Relaxed point defects in Cu3Ga3In2P2S6 (I-43m)

Each is one defect in a periodic cell, named by the atoms that it adds and removes. Nearby atoms may have rearranged, and its site needn't be the most stable one. Unless it was free, the lattice is the bulk crystal's, which may come from another functional.

Ga in place of one Cu atom (Cu11Ga13In8P8S24, charge +2), loosely relaxed in r2SCAN+rVV10:
64
Lattice="0 0 -10.878 0 10.878 0 10.878 0 0" pbc="T T T"
Cu 8.159 5.432 -10.877
Cu 5.438 8.174 -10.859
Ga 10.848 2.7 -10.839
S 6.711 1.277 -9.618
S 4.158 4.155 -9.592
S 9.618 4.17 -9.613
S 1.283 6.718 -9.599
S 6.7 6.701 -9.608
S 4.178 9.632 -9.606
P 1.34 1.32 -9.534
P 9.534 9.527 -9.528
In 8.226 2.642 -8.23
In 2.707 8.288 -8.181
Cu 5.457 10.87 -8.159
Cu 10.858 5.394 -8.148
Ga 5.464 5.487 -8.135
In 8.083 8.088 -8.088
Ga 10.86 10.865 -8.129
In 2.728 2.724 -8.024
P 6.793 4.101 -6.79
P 4.101 6.801 -6.76
S 4.186 1.266 -6.707
S 9.611 1.276 -6.712
S 1.268 4.172 -6.697
S 9.617 6.716 -6.717
S 1.271 9.611 -6.702
S 6.724 9.611 -6.702
Ga 5.453 2.702 -5.455
Cu 8.161 0 -5.448
Cu 10.846 2.722 -5.445
Ga 2.707 5.432 -5.449
Ga 8.189 5.448 -5.446
Ga 5.462 8.193 -5.429
Cu 10.868 8.155 -5.447
Cu 2.717 10.87 -5.437
S 1.241 1.265 -4.177
S 6.702 1.274 -4.179
S 9.601 4.175 -4.158
S 1.266 6.687 -4.188
S 4.191 9.618 -4.157
S 9.608 9.607 -4.169
P 4.1 4.092 -4.107
P 6.786 6.783 -4.089
In 2.724 8.138 -2.871
In 8.072 2.78 -2.8
Cu 5.442 0.004 -2.715
Ga 10.851 0.001 -2.741
In 2.704 2.571 -2.72
Ga 5.468 5.395 -2.733
Cu 10.849 5.448 -2.734
In 8.231 8.232 -2.655
P 1.349 9.549 -1.355
S 4.177 1.274 -1.256
P 9.526 1.355 -1.348
S 1.286 4.158 -1.294
S 6.716 4.187 -1.265
S 4.16 6.739 -1.273
S 9.611 6.708 -1.263
S 6.711 9.603 -1.268
Ga 10.844 8.181 -0.055
Cu 5.441 2.724 -0.03
Ga 2.721 5.436 -0.009
Ga 2.745 10.874 -0.009
Ga 8.136 10.872 -0.001

In in place of one S atom (Cu12Ga12In9P8S23, charge +1), loosely relaxed in r2SCAN+rVV10:
64
Lattice="0 0 -10.878 0 10.878 0 10.878 0 0" pbc="T T T"
Ga 10.837 2.688 -10.845
Cu 8.195 5.464 -10.85
Cu 5.465 8.199 -10.85
Ga 10.841 8.153 -10.849
Ga 2.688 10.839 -10.847
Ga 8.154 10.842 -10.848
In 4.231 4.227 -9.992
S 6.708 1.245 -9.577
S 9.62 4.159 -9.587
S 1.245 6.711 -9.577
S 6.883 6.884 -9.595
S 4.157 9.622 -9.588
P 1.256 1.256 -9.524
P 9.537 9.537 -9.481
Ga 5.572 5.572 -8.257
In 2.721 2.721 -8.181
In 8.224 2.67 -8.193
In 2.67 8.226 -8.191
Cu 10.864 5.401 -8.108
Cu 5.398 10.866 -8.109
Ga 10.849 10.851 -8.085
In 8.15 8.151 -7.966
P 6.799 4.147 -6.783
P 4.148 6.798 -6.782
S 4.14 1.294 -6.701
S 9.598 1.283 -6.683
S 1.293 4.141 -6.702
S 1.28 9.601 -6.683
S 9.633 6.699 -6.648
S 6.698 9.634 -6.65
Ga 5.43 2.747 -5.477
Ga 2.745 5.432 -5.478
Cu 8.155 0.009 -5.412
Cu 10.858 2.746 -5.431
Ga 8.185 5.426 -5.408
Cu 0.009 8.157 -5.41
Ga 5.426 8.186 -5.408
Cu 2.745 10.858 -5.43
S 1.232 1.233 -4.179
S 6.694 1.323 -4.183
S 1.321 6.694 -4.182
S 9.597 9.599 -4.155
P 4.088 4.09 -4.077
S 9.623 4.176 -4.123
P 6.774 6.774 -4.063
S 4.176 9.624 -4.123
In 8.104 2.771 -2.787
In 2.77 8.105 -2.788
Cu 5.492 0.004 -2.742
In 2.616 2.618 -2.712
Ga 5.421 5.423 -2.699
Cu 0.004 5.488 -2.74
Ga 10.855 10.855 -2.724
In 8.224 8.224 -2.638
S 4.089 1.194 -1.326
P 9.51 1.323 -1.328
S 1.197 4.09 -1.32
S 9.624 6.719 -1.267
P 1.322 9.511 -1.329
S 6.721 9.626 -1.267
S 6.714 4.199 -1.202
S 4.2 6.719 -1.203
Cu 5.692 2.398 -0.354
Cu 2.402 5.696 -0.353

In in place of one S atom (Cu12Ga12In9P8S23, charge +3), relaxed in r2SCAN+rVV10:
64
Lattice="0 0 -10.878 0 10.878 0 10.878 0 0" pbc="T T T"
Cu 8.188 5.439 -10.851
Ga 10.863 2.709 -10.845
Cu 5.439 8.18 -10.848
Ga 2.714 10.862 -10.844
In 4.201 4.208 -10.268
S 6.734 1.245 -9.611
S 9.638 4.182 -9.598
S 1.246 6.734 -9.612
S 6.665 6.662 -9.591
S 4.185 9.635 -9.598
P 1.362 1.359 -9.506
P 9.555 9.555 -9.504
In 8.263 2.653 -8.255
In 2.654 8.262 -8.255
Ga 0.015 0.014 -8.088
Cu 10.871 5.441 -8.137
In 8.112 8.112 -8.087
Cu 5.442 10.87 -8.137
In 2.788 2.786 -8.014
Ga 5.667 5.665 -7.839
S 4.203 1.272 -6.704
S 9.608 1.297 -6.698
P 6.844 4.053 -6.727
S 1.272 4.2 -6.704
S 9.616 6.726 -6.707
P 4.053 6.84 -6.728
S 1.299 9.606 -6.697
S 6.726 9.614 -6.707
Cu 10.859 2.768 -5.461
Cu 10.875 8.164 -5.456
Cu 2.771 10.858 -5.462
Cu 8.165 10.874 -5.456
Ga 5.443 2.693 -5.406
Ga 2.693 5.441 -5.406
Ga 8.229 5.465 -5.407
Ga 5.465 8.225 -5.408
S 1.245 1.244 -4.225
S 6.733 1.277 -4.165
S 1.278 6.732 -4.164
S 9.609 9.608 -4.177
P 4.093 4.092 -4.092
S 9.661 4.206 -4.141
P 6.799 6.797 -4.096
S 4.209 9.66 -4.142
In 8.162 2.761 -2.829
Ga 5.446 5.443 -2.758
In 2.764 8.161 -2.83
Ga 10.871 10.868 -2.757
Cu 5.51 0.005 -2.697
In 2.613 2.61 -2.749
Cu 0.007 5.507 -2.698
In 8.242 8.242 -2.655
S 4.106 1.249 -1.308
P 9.554 1.336 -1.341
S 1.25 4.101 -1.308
S 6.752 4.21 -1.283
S 4.211 6.749 -1.283
P 1.34 9.553 -1.341
S 9.594 6.728 -1.245
S 6.727 9.591 -1.243
Cu 5.768 2.407 -0.392
Cu 2.401 5.771 -0.4
Ga 10.847 8.183 -0.014
Ga 8.182 10.846 -0.013

In in place of one S atom (Cu12Ga12In9P8S23, charge -1), loosely relaxed in r2SCAN+rVV10:
64
Lattice="0 0 -10.878 0 10.878 0 10.878 0 0" pbc="T T T"
Ga 2.7 0.027 -10.777
Ga 0.027 2.702 -10.779
Cu 8.166 5.46 -10.818
Cu 5.462 8.167 -10.817
Ga 10.85 8.175 -10.84
Ga 8.174 10.851 -10.842
In 4.098 4.099 -10.322
S 6.707 1.254 -9.597
S 9.616 4.165 -9.567
S 1.255 6.707 -9.597
S 6.76 6.76 -9.561
S 4.164 9.616 -9.568
P 9.55 9.552 -9.466
P 1.388 1.39 -9.399
Ga 5.303 5.303 -8.312
In 8.212 2.667 -8.181
In 2.667 8.212 -8.181
Ga 0.022 0.021 -8.123
Cu 10.871 5.41 -8.102
In 8.093 8.095 -8.068
Cu 5.406 10.873 -8.102
In 2.99 2.993 -8.029
P 6.753 4.108 -6.781
P 4.106 6.753 -6.782
S 9.603 1.271 -6.687
S 9.598 6.72 -6.672
S 1.272 9.602 -6.685
S 6.719 9.6 -6.673
S 4.156 1.229 -6.615
S 1.227 4.16 -6.613
Ga 8.149 5.416 -5.455
Ga 5.415 8.151 -5.457
Ga 5.449 2.684 -5.438
Cu 10.859 2.685 -5.388
Ga 2.683 5.451 -5.436
Cu 10.858 8.169 -5.43
Cu 2.685 10.861 -5.387
Cu 8.168 10.858 -5.433
S 9.619 4.21 -4.165
S 4.21 9.621 -4.165
S 1.241 1.243 -4.111
S 6.747 1.284 -4.146
P 4.086 4.087 -4.074
S 1.283 6.748 -4.144
P 6.776 6.778 -4.09
S 9.614 9.615 -4.12
In 8.186 2.766 -2.817
In 2.766 8.188 -2.817
Ga 5.43 5.429 -2.71
Cu 10.815 5.523 -2.738
Cu 5.525 10.817 -2.74
Ga 10.865 10.867 -2.664
In 2.647 2.648 -2.636
In 8.215 8.215 -2.648
S 4.123 1.127 -1.359
S 1.129 4.126 -1.359
P 9.548 1.349 -1.278
S 6.821 4.191 -1.32
S 4.194 6.825 -1.323
P 1.347 9.549 -1.278
S 9.604 6.744 -1.234
S 6.744 9.603 -1.236
Cu 5.77 2.375 -0.45
Cu 2.381 5.775 -0.447

In in place of one S atom (Cu12Ga12In9P8S23, charge -3), loosely relaxed in r2SCAN+rVV10:
64
Lattice="0 0 -10.878 0 10.878 0 10.878 0 0" pbc="T T T"
Cu 8.142 5.441 -10.857
Ga 0.054 8.12 -10.868
Ga 2.77 0.038 -10.828
Ga 10.828 2.739 -10.828
In 4.267 3.897 -10.247
S 1.321 6.653 -9.643
S 6.753 6.778 -9.611
S 4.156 9.586 -9.568
S 6.879 1.05 -9.518
P 1.401 1.436 -9.491
S 9.571 4.168 -9.538
P 9.653 9.496 -9.485
Ga 5.167 5.414 -8.434
Ga 0.053 0.073 -8.174
In 8.162 2.671 -8.158
In 2.635 8.196 -8.166
In 2.934 3.029 -8.085
Cu 0.026 5.413 -8.112
In 8.094 8.113 -8.12
Cu 5.376 10.828 -8.071
P 6.605 4.14 -6.893
S 4.117 1.254 -6.652
S 9.686 1.331 -6.697
S 9.593 6.739 -6.714
P 4.102 6.786 -6.742
S 6.746 9.6 -6.666
S 1.301 9.695 -6.693
S 1.241 4.182 -6.592
Ga 8.066 5.412 -5.59
Cu 8.234 0.015 -5.503
Ga 5.388 2.715 -5.458
Cu 10.864 8.216 -5.499
Ga 2.698 5.46 -5.401
Ga 5.396 8.187 -5.436
Cu 2.633 0.124 -5.311
Cu 0.128 2.635 -5.305
S 9.531 4.197 -4.333
S 6.754 1.303 -4.23
S 1.256 6.781 -4.169
S 4.186 9.65 -4.172
P 6.825 6.813 -4.149
S 9.706 9.708 -4.142
P 4.083 4.099 -4.041
S 1.468 1.471 -3.873
In 8.201 2.756 -2.864
Cu 10.558 5.611 -2.922
Ga 5.514 5.442 -2.774
In 2.796 8.152 -2.812
Cu 5.558 10.827 -2.829
Ga 0.126 0.102 -2.693
In 8.264 8.292 -2.731
In 2.927 3.123 -1.972
S 0.734 4.234 -1.464
S 4.254 1.051 -1.357
S 6.839 4.143 -1.367
S 4.202 6.751 -1.354
P 9.539 1.315 -1.312
S 9.548 6.803 -1.256
P 1.383 9.548 -1.295
S 6.749 9.598 -1.281
Cu 2.471 5.424 -0.396
Cu 5.857 2.243 -0.214
Cu 5.437 8.161 -0.007
Ga 8.259 10.744 -0.003

In in place of one S atom (Cu12Ga12In9P8S23, charge +2, atomic moments summing to 0.6 μB), loosely relaxed in r2SCAN+rVV10:
64
Lattice="0 0 -10.878 0 10.878 0 10.878 0 0" pbc="T T T"
Cu 8.191 5.469 -10.856
Cu 5.471 8.189 -10.856
Ga 10.855 2.717 -10.846
Ga 2.72 10.854 -10.846
In 4.194 4.193 -10.114
S 6.732 1.252 -9.605
S 9.63 4.182 -9.594
S 1.253 6.731 -9.605
S 6.765 6.764 -9.59
S 4.184 9.629 -9.594
P 1.319 1.317 -9.524
P 9.549 9.548 -9.496
In 8.247 2.667 -8.224
In 2.669 8.246 -8.224
Cu 10.87 5.438 -8.131
Ga 5.529 5.528 -8.105
Ga -0.001 10.874 -8.095
Cu 5.438 10.87 -8.132
In 2.733 2.732 -8.041
In 8.12 8.119 -8.049
P 6.821 4.107 -6.764
P 4.109 6.819 -6.764
S 4.2 1.286 -6.699
S 9.618 1.3 -6.697
S 1.286 4.198 -6.699
S 9.631 6.73 -6.685
S 1.303 9.616 -6.696
S 6.731 9.63 -6.686
Cu 10.865 2.774 -5.45
Cu 8.179 0.009 -5.442
Ga 5.464 2.73 -5.433
Ga 2.731 5.464 -5.433
Ga 8.2 5.464 -5.43
Cu 0.01 8.177 -5.442
Ga 5.467 8.199 -5.43
Cu 2.776 10.864 -5.449
S 1.256 1.255 -4.213
S 6.734 1.303 -4.172
S 1.303 6.732 -4.171
S 9.62 9.618 -4.166
P 4.1 4.1 -4.089
S 9.637 4.207 -4.149
P 6.791 6.789 -4.082
S 4.209 9.635 -4.148
In 8.149 2.777 -2.806
In 2.778 8.147 -2.807
Ga 0.005 0.003 -2.747
In 2.626 2.625 -2.731
Ga 5.441 5.439 -2.728
Cu 10.876 5.508 -2.732
In 8.242 8.24 -2.66
Cu 5.511 10.876 -2.733
S 4.109 1.216 -1.332
P 9.548 1.338 -1.335
S 1.217 4.106 -1.332
S 9.613 6.733 -1.262
P 1.34 9.547 -1.334
S 6.734 9.611 -1.263
S 6.742 4.21 -1.245
S 4.211 6.741 -1.245
Cu 5.731 2.409 -0.381
Cu 2.409 5.729 -0.382
Ga 10.848 8.179 0
Ga 8.18 10.847 0

In in place of one S atom (Cu12Ga12In9P8S23, charge -2, atomic moments summing to 0.5 μB), relaxed in r2SCAN+rVV10:
64
Lattice="0 0 -10.878 0 10.878 0 10.878 0 0" pbc="T T T"
Ga 2.727 0.043 -10.785
Ga 0.043 2.73 -10.785
Cu 8.164 5.455 -10.833
Cu 5.457 8.168 -10.843
Ga 10.851 8.191 -10.845
Ga 8.19 10.851 -10.844
In 4.062 4.05 -10.274
S 6.745 1.207 -9.584
S 9.612 4.168 -9.561
S 1.214 6.746 -9.589
S 6.749 6.754 -9.584
S 4.165 9.609 -9.564
P 9.551 9.55 -9.47
P 1.422 1.424 -9.408
Ga 5.256 5.269 -8.377
Ga 0.038 0.041 -8.162
In 8.184 2.677 -8.18
In 2.67 8.19 -8.177
Cu 10.867 5.42 -8.094
In 8.082 8.084 -8.089
Cu 5.413 10.86 -8.091
In 3.012 3.016 -8.006
P 6.723 4.13 -6.79
P 4.123 6.729 -6.785
S 9.617 1.277 -6.708
S 9.583 6.724 -6.668
S 1.271 9.618 -6.705
S 6.725 9.585 -6.665
S 4.161 1.21 -6.599
S 1.212 4.167 -6.596
Ga 8.139 5.394 -5.461
Ga 5.396 8.141 -5.46
Ga 5.452 2.684 -5.447
Cu 10.865 2.67 -5.38
Ga 2.681 5.457 -5.436
Cu 10.856 8.181 -5.445
Cu 2.668 10.863 -5.379
Cu 8.183 10.863 -5.449
S 6.756 1.28 -4.158
S 9.611 4.196 -4.174
S 1.274 6.758 -4.151
S 4.2 9.613 -4.171
S 1.268 1.269 -4.091
P 4.095 4.095 -4.082
P 6.766 6.766 -4.112
S 9.627 9.631 -4.116
In 8.169 2.77 -2.809
Cu 10.782 5.527 -2.772
In 2.774 8.169 -2.809
Cu 5.534 10.798 -2.774
Ga 0.009 0.009 -2.66
Ga 5.435 5.431 -2.704
In 8.211 8.209 -2.672
In 2.679 2.68 -2.581
S 4.158 1.101 -1.379
S 1.101 4.161 -1.38
P 9.555 1.362 -1.28
S 6.811 4.181 -1.319
S 4.184 6.809 -1.322
P 1.362 9.555 -1.282
S 9.602 6.754 -1.243
S 6.757 9.606 -1.25
Cu 5.72 2.402 -0.318
Cu 2.42 5.71 -0.319

In in place of one S atom (Cu12Ga12In9P8S23, charge -4, atomic moments summing to 0.5 μB), relaxed in r2SCAN+rVV10:
64
Lattice="0 0 -10.878 0 10.878 0 10.878 0 0" pbc="T T T"
Cu 8.22 5.495 -10.808
Cu 5.499 8.218 -10.806
In 3.969 3.977 -10.406
S 9.633 4.153 -9.563
S 6.748 6.745 -9.58
S 4.155 9.628 -9.561
S 6.814 1.215 -9.544
S 1.215 6.817 -9.54
P 9.608 9.609 -9.5
P 1.446 1.443 -9.438
Ga 5.198 5.199 -8.454
Ga 0.091 0.09 -8.162
In 8.208 2.712 -8.151
In 8.117 8.116 -8.16
Cu 10.861 5.434 -8.106
In 2.712 8.207 -8.146
Cu 5.437 10.86 -8.108
In 3.02 3.015 -8.032
P 6.657 4.103 -6.786
P 4.104 6.654 -6.784
S 9.61 1.269 -6.713
S 9.549 6.725 -6.684
S 6.727 9.547 -6.683
S 1.269 9.611 -6.711
S 4.196 1.23 -6.618
S 1.233 4.192 -6.619
Ga 8.075 5.397 -5.495
Ga 5.398 8.074 -5.493
Cu 10.828 8.187 -5.478
Cu 8.19 10.826 -5.479
Cu 10.863 2.704 -5.436
Cu 2.705 10.865 -5.436
Ga 5.376 2.721 -5.346
Ga 2.723 5.369 -5.346
S 1.288 1.287 -4.225
S 6.799 1.286 -4.2
S 9.574 4.217 -4.23
S 1.289 6.795 -4.202
S 4.216 9.573 -4.231
P 6.745 6.744 -4.099
S 9.627 9.625 -4.129
P 3.937 3.933 -3.887
Cu 10.679 5.648 -2.909
Cu 5.652 10.676 -2.911
In 8.172 2.779 -2.805
In 2.779 8.168 -2.805
Ga 0.077 0.076 -2.748
Ga 5.371 5.367 -2.728
In 8.211 8.209 -2.687
In 2.412 2.41 -2.078
S 4.538 0.961 -1.363
S 0.971 4.544 -1.362
P 9.631 1.408 -1.318
S 6.854 4.235 -1.316
S 4.243 6.855 -1.319
P 1.407 9.627 -1.32
S 9.599 6.822 -1.24
S 6.824 9.599 -1.241
Cu 5.839 2.452 -0.294
Cu 2.455 5.857 -0.296
Ga 8.249 0.035 -0.01
Ga 2.818 0.19 -0.037
Ga 0.2 2.818 -0.04
Ga 0.034 8.248 -0.008

In in place of one P atom (Cu12Ga12In9P7S24, charge -2), relaxed in r2SCAN+rVV10:
64
Lattice="0 0 -10.878 0 10.878 0 10.878 0 0" pbc="T T T"
Ga 8.197 0.019 -10.858
Ga 0.021 8.194 -10.858
In 1.277 1.274 -9.604
S 6.746 1.281 -9.595
S 4.201 4.199 -9.609
S 9.533 4.284 -9.61
S 1.284 6.743 -9.595
S 6.68 6.676 -9.608
S 4.286 9.53 -9.612
P 9.511 9.509 -9.476
In 8.293 2.653 -8.225
Ga 5.425 5.424 -8.18
Cu 10.87 5.449 -8.152
In 2.654 8.292 -8.225
Cu 5.451 10.869 -8.153
In 2.772 2.772 -8.103
In 8.051 8.049 -8.133
Ga 10.846 10.844 -7.998
P 6.78 4.08 -6.796
P 4.082 6.779 -6.796
S 4.202 1.268 -6.678
S 1.27 4.201 -6.676
S 9.574 6.717 -6.694
S 6.717 9.572 -6.696
S 9.534 1.267 -6.594
S 1.269 9.532 -6.593
Ga 5.425 2.697 -5.453
Ga 2.698 5.425 -5.452
Ga 8.154 5.422 -5.455
Ga 5.424 8.153 -5.455
Cu 10.871 2.726 -5.428
Cu 10.816 8.121 -5.393
Cu 8.12 10.818 -5.397
Cu 2.728 10.87 -5.429
S 6.68 1.269 -4.201
S 9.573 4.182 -4.16
S 1.27 6.679 -4.2
S 4.185 9.573 -4.16
S 1.284 1.282 -4.134
P 4.082 4.081 -4.098
P 6.778 6.776 -4.101
S 9.619 9.62 -4.122
In 8.05 2.745 -2.828
Cu 10.818 5.485 -2.759
In 2.747 8.049 -2.828
Cu 5.489 10.816 -2.759
Ga 0.02 0.019 -2.683
Ga 5.424 5.422 -2.724
In 8.225 8.222 -2.655
In 2.655 2.652 -2.585
P 9.511 1.401 -1.368
P 1.402 9.509 -1.368
S 4.287 1.265 -1.346
S 6.718 4.182 -1.305
S 1.269 4.285 -1.345
S 4.185 6.717 -1.304
S 9.62 6.755 -1.258
S 6.758 9.618 -1.258
Cu 8.12 5.483 -0.062
Cu 5.491 8.117 -0.061
Cu 5.444 2.726 -0.005
Ga 10.845 2.881 -0.033
Cu 2.727 5.449 -0.008
Ga 2.882 10.843 -0.034

In in place of one P atom (Cu12Ga12In9P7S24, charge -1, atomic moments summing to 0.8 μB), relaxed in r2SCAN+rVV10:
64
Lattice="0 0 -10.878 0 10.878 0 10.878 0 0" pbc="T T T"
Ga 8.187 0.026 -10.857
Ga 0.003 8.174 -10.853
In 1.285 1.29 -9.591
S 6.736 1.281 -9.597
S 4.202 4.201 -9.603
S 9.569 4.248 -9.619
S 1.279 6.735 -9.599
S 6.685 6.682 -9.61
S 4.259 9.554 -9.596
P 9.501 9.503 -9.489
In 8.281 2.651 -8.234
Ga 5.431 5.421 -8.175
Cu 10.869 5.443 -8.15
In 2.647 8.258 -8.209
In 2.782 2.789 -8.088
In 8.053 8.05 -8.117
Cu 5.45 10.873 -8.145
Ga 10.869 10.76 -8.006
P 6.792 4.081 -6.794
P 4.097 6.777 -6.787
S 4.203 1.273 -6.675
S 1.272 4.204 -6.674
S 9.581 6.715 -6.698
S 6.722 9.584 -6.693
S 9.581 1.26 -6.643
S 1.284 9.513 -6.572
Ga 5.429 2.703 -5.456
Ga 8.162 5.425 -5.452
Cu 10.869 2.728 -5.434
Ga 2.702 5.43 -5.445
Cu 10.811 8.118 -5.382
Ga 5.43 8.163 -5.447
Cu 2.734 10.874 -5.426
Cu 8.139 10.858 -5.417
S 6.683 1.267 -4.196
S 9.58 4.179 -4.164
S 1.271 6.686 -4.192
S 1.279 1.279 -4.141
P 4.094 4.087 -4.096
P 6.779 6.777 -4.1
S 4.188 9.587 -4.15
S 9.605 9.623 -4.132
In 8.052 2.76 -2.827
Cu 10.812 5.494 -2.762
In 2.763 8.047 -2.83
Ga 0.001 0.029 -2.701
Ga 5.429 5.43 -2.714
In 8.215 8.226 -2.655
Cu 5.473 10.858 -2.735
In 2.641 2.669 -2.613
P 9.502 1.396 -1.374
S 1.279 4.304 -1.362
P 1.358 9.492 -1.385
S 4.244 1.277 -1.308
S 6.718 4.182 -1.295
S 4.187 6.726 -1.291
S 9.604 6.748 -1.26
S 6.739 9.628 -1.254
Ga 10.868 2.874 -0.097
Ga 2.869 10.757 -0.097
Cu 5.446 2.733 -0.004
Cu 2.733 5.449 -0.005
Cu 8.134 5.467 -0.032
Cu 5.482 8.137 -0.029

In in place of one Cu atom (Cu11Ga12In9P8S24, charge +2), relaxed in r2SCAN+rVV10:
64
Lattice="0 0 -10.878 0 10.878 0 10.878 0 0" pbc="T T T"
Ga 10.812 2.673 -10.84
Cu 5.49 8.209 -10.828
S 6.715 1.267 -9.613
S 9.609 4.164 -9.611
S 6.712 6.699 -9.601
S 4.179 9.634 -9.6
P 1.336 1.319 -9.54
S 4.259 4.059 -9.5
S 1.186 6.802 -9.497
P 9.519 9.539 -9.524
In 8.223 2.636 -8.231
In 2.709 8.315 -8.151
Cu 5.456 10.87 -8.155
Cu 10.811 5.376 -8.113
Ga 5.494 5.486 -8.109
In 8.085 8.09 -8.085
Ga 10.853 10.872 -8.13
In 2.724 2.692 -8
P 6.809 4.092 -6.778
P 4.101 6.795 -6.761
S 4.199 1.259 -6.689
S 9.606 1.278 -6.711
S 1.268 4.17 -6.696
S 9.608 6.724 -6.702
S 1.259 9.628 -6.692
S 6.727 9.613 -6.705
Ga 5.463 2.702 -5.443
Cu 10.844 2.719 -5.449
Ga 2.704 5.432 -5.446
Ga 8.189 5.447 -5.445
Ga 5.464 8.194 -5.439
Cu 10.867 8.16 -5.445
Cu 2.721 10.871 -5.44
Cu 8.16 10.876 -5.448
S 1.23 1.248 -4.194
S 6.709 1.27 -4.173
S 9.595 4.17 -4.172
S 1.266 6.696 -4.187
S 4.202 9.632 -4.172
S 9.603 9.603 -4.17
P 4.098 4.092 -4.109
P 6.796 6.79 -4.106
In 2.726 8.168 -2.894
In 2.706 2.539 -2.753
In 8.075 2.782 -2.803
Ga 5.49 5.398 -2.759
Cu 10.809 5.477 -2.767
Cu 5.444 0.006 -2.715
In 8.227 8.233 -2.657
Ga 10.849 10.869 -2.745
P 9.509 1.337 -1.36
S 1.177 4.061 -1.396
S 4.267 6.839 -1.354
P 1.347 9.55 -1.352
S 4.177 1.273 -1.258
S 6.723 4.192 -1.274
S 9.605 6.718 -1.26
S 6.722 9.616 -1.273
Cu 5.487 2.696 -0.056
In 2.718 5.428 -0.015
Cu 8.161 5.432 -0.001
Ga 10.823 8.203 -0.047
Ga 2.744 10.874 -0.009
Ga 8.135 10.875 0.001

In in place of one Ga atom (Cu12Ga11In9P8S24, charge -2), loosely relaxed in r2SCAN+rVV10:
64
Lattice="0 0 -10.878 0 10.878 0 10.878 0 0" pbc="T T T"
In 2.722 0.122 -10.756
Ga 0.064 2.741 -10.769
S 4.245 4.24 -9.87
S 6.727 1.244 -9.635
S 9.559 4.18 -9.624
S 1.239 6.72 -9.64
S 6.749 6.724 -9.591
S 4.265 9.49 -9.557
P 9.585 9.584 -9.514
P 1.456 1.639 -9.239
Ga 5.375 5.381 -8.251
In 8.204 2.655 -8.224
Cu 10.797 5.471 -8.211
In 2.646 8.195 -8.218
Cu 5.513 10.805 -8.183
Ga 0.062 0.11 -8.137
In 8.12 8.119 -8.1
In 3.197 3.22 -7.659
P 6.729 4.072 -6.807
P 4.063 6.724 -6.799
S 9.557 1.254 -6.698
S 9.569 6.729 -6.696
S 1.242 9.59 -6.728
S 6.742 9.561 -6.681
S 4.244 1.008 -6.64
S 1 4.259 -6.62
Ga 5.374 2.628 -5.5
Ga 2.612 5.391 -5.486
Ga 8.144 5.402 -5.477
Ga 5.4 8.14 -5.481
Cu 10.796 2.668 -5.408
Cu 10.844 8.153 -5.435
Cu 2.663 10.803 -5.418
Cu 8.136 10.853 -5.426
S 1.239 1.24 -4.159
S 6.747 1.287 -4.155
P 4.062 4.077 -4.154
S 4.177 9.569 -4.16
S 9.586 9.605 -4.155
S 9.569 4.183 -4.15
S 1.255 6.734 -4.144
P 6.75 6.752 -4.126
In 8.119 2.778 -2.761
In 2.785 8.095 -2.783
Cu 5.48 10.831 -2.774
In 2.645 2.662 -2.684
Ga 5.399 5.397 -2.739
Cu 10.843 5.444 -2.725
In 8.194 8.19 -2.69
Ga 10.847 10.861 -2.72
S 4.264 1.327 -1.387
P 1.306 9.517 -1.363
P 9.586 1.366 -1.296
S 1.241 4.153 -1.288
S 6.743 4.199 -1.318
S 4.179 6.719 -1.31
S 9.586 6.724 -1.273
S 6.746 9.605 -1.278
Cu 5.515 2.699 -0.07
Cu 2.664 5.461 -0.078
Cu 5.492 8.104 -0.055
Cu 8.138 5.452 -0.025
Ga 10.847 8.16 -0.017
Ga 8.183 10.868 -0.012

In in place of one Ga atom (Cu12Ga11In9P8S24, charge -1, atomic moments summing to 0.6 μB), loosely relaxed in r2SCAN+rVV10:
64
Lattice="0 0 -10.878 0 10.878 0 10.878 0 0" pbc="T T T"
In 2.734 0.053 -10.826
Ga 0.021 2.751 -10.827
S 4.212 4.214 -9.736
S 6.727 1.255 -9.624
S 9.578 4.18 -9.611
S 1.247 6.716 -9.628
S 6.735 6.71 -9.581
S 4.272 9.512 -9.528
P 9.562 9.56 -9.522
P 1.369 1.529 -9.35
In 8.215 2.651 -8.227
Ga 5.409 5.414 -8.208
Cu 10.824 5.459 -8.183
In 2.643 8.199 -8.221
Ga 0.022 0.052 -8.127
In 8.108 8.109 -8.082
Cu 5.498 10.852 -8.15
In 2.961 2.994 -7.886
P 6.755 4.081 -6.798
P 4.072 6.748 -6.789
S 4.211 1.144 -6.665
S 9.578 1.268 -6.699
S 1.123 4.226 -6.653
S 9.591 6.718 -6.693
S 1.263 9.602 -6.719
S 6.73 9.585 -6.679
Ga 5.409 2.671 -5.466
Ga 2.652 5.417 -5.463
Ga 8.16 5.417 -5.461
Ga 5.414 8.158 -5.465
Cu 10.823 2.696 -5.42
Cu 10.864 8.155 -5.442
Cu 2.692 10.835 -5.425
Cu 8.143 10.872 -5.437
S 1.246 1.252 -4.162
S 6.735 1.297 -4.17
S 9.59 4.186 -4.16
S 1.269 6.717 -4.162
S 4.181 9.592 -4.168
S 9.584 9.603 -4.174
P 4.072 4.09 -4.131
P 6.76 6.764 -4.115
In 8.108 2.796 -2.77
In 2.795 8.084 -2.795
Cu 5.474 10.851 -2.764
In 2.643 2.659 -2.681
Ga 5.414 5.414 -2.722
Cu 10.864 5.437 -2.724
In 8.208 8.205 -2.674
Ga 10.842 10.864 -2.742
S 4.272 1.351 -1.367
P 1.281 9.485 -1.393
P 9.562 1.357 -1.319
S 1.263 4.159 -1.278
S 6.73 4.201 -1.294
S 4.181 6.712 -1.288
S 9.584 6.705 -1.275
S 6.729 9.605 -1.275
Cu 5.499 2.729 -0.026
Cu 8.143 5.442 -0.006
Cu 2.693 5.453 -0.046
Cu 5.476 8.115 -0.029
Ga 10.842 8.137 -0.015
Ga 8.167 10.867 -0.011
